Relaxed crystal structures

SrMnO2 (R-3m), relaxed in r2SCAN+U:
{"group": "R-3m", "cell": {"a": 3.41, "c": 16.442}, "sites": [["Sr", "3a", 0, 0, 0], ["Mn", "3b", 0, 0, 0.5], ["O", "6c", 0, 0, 0.2402]]}

SrMnO2 (Cmc21), relaxed in r2SCAN+U:
{"group": "Cmc2_1", "cell": {"a": 3.372, "b": 11.625, "c": 5.895}, "sites": [["Sr", "4a", 0, 0.382, 0.22], ["Mn", "4a", 0, 0.1208, 0.2323], ["O", "4a", 0, 0.7166, 0.2845], ["O", "4a", 0, 0.0047, -0.0232]]}

SrMnO2 (Pmmn), relaxed in r2SCAN+U:
{"group": "Pmmn", "origin": 2, "cell": {"a": 4.154, "b": 3.454, "c": 7.937}, "sites": [["Sr", "2a", 0.25, 0.25, 0.6618], ["Mn", "2a", 0.25, 0.25, 0.0916], ["O", "2a", 0.25, 0.25, 0.3546], ["O", "2b", 0.25, 0.75, 0.924]]}

SrMnO2 (P63mc), relaxed in r2SCAN+U:
{"group": "P6_3mc", "cell": {"a": 3.554, "c": 11.46}, "sites": [["Sr", "2b", "1/3", "2/3", 0.351], ["Mn", "2a", 0, 0, 0.0829], ["O", "2a", 0, 0, 0.2516], ["O", "2b", "1/3", "2/3", 0.0084]]}

SrMnO2 (C2/m), relaxed in r2SCAN+U:
{"group": "C2/m", "cell": {"a": 11.661, "b": 3.403, "c": 5.809, "beta": 106.17}, "sites": [["Sr", "4i", 0.6085, 0, 0.3175], ["Mn", "4i", 0.8591, 0, 0.1606], ["O", "4i", 0.7322, 0, 0.7672], ["O", "2a", 0, 0, 0], ["O", "2c", 0, 0, 0.5]]}

SrMnO2 (P2/m), relaxed in r2SCAN+U:
{"group": "P2/m", "cell": {"a": 8.421, "b": 3.378, "c": 5.837, "beta": 94.66}, "sites": [["Sr", "2n", 0.859, 0.5, 0.7292], ["Sr", "1g", 0.5, 0, 0.5], ["Mn", "2m", 0.8056, 0, 0.2078], ["Mn", "1e", 0.5, 0.5, 0], ["O", "2m", 0.65, 0, 0.8788], ["O", "2n", 0.6809, 0.5, 0.3309], ["O", "1a", 0, 0, 0], ["O", "1c", 0, 0, 0.5]]}

SrMnO2 (P21/m), relaxed in r2SCAN+U:
{"group": "P2_1/m", "cell": {"a": 5.755, "b": 3.303, "c": 6.492, "beta": 113.18}, "sites": [["Sr", "2e", 0.6999, 0.75, 0.285], ["Mn", "2e", 0.1531, 0.25, 0.1859], ["O", "2e", 0.7608, 0.25, 0.0105], ["O", "2e", 0.1941, 0.75, 0.4081]]}

SrMnO2 (P3121), relaxed in r2SCAN+U:
{"group": "P3_121", "cell": {"a": 5.738, "c": 6.722}, "sites": [["Sr", "3b", 0.3496, 0, "5/6"], ["Mn", "3a", 0.385, 0, "1/3"], ["O", "6c", 0.4206, 0.3342, 0.2208]]}
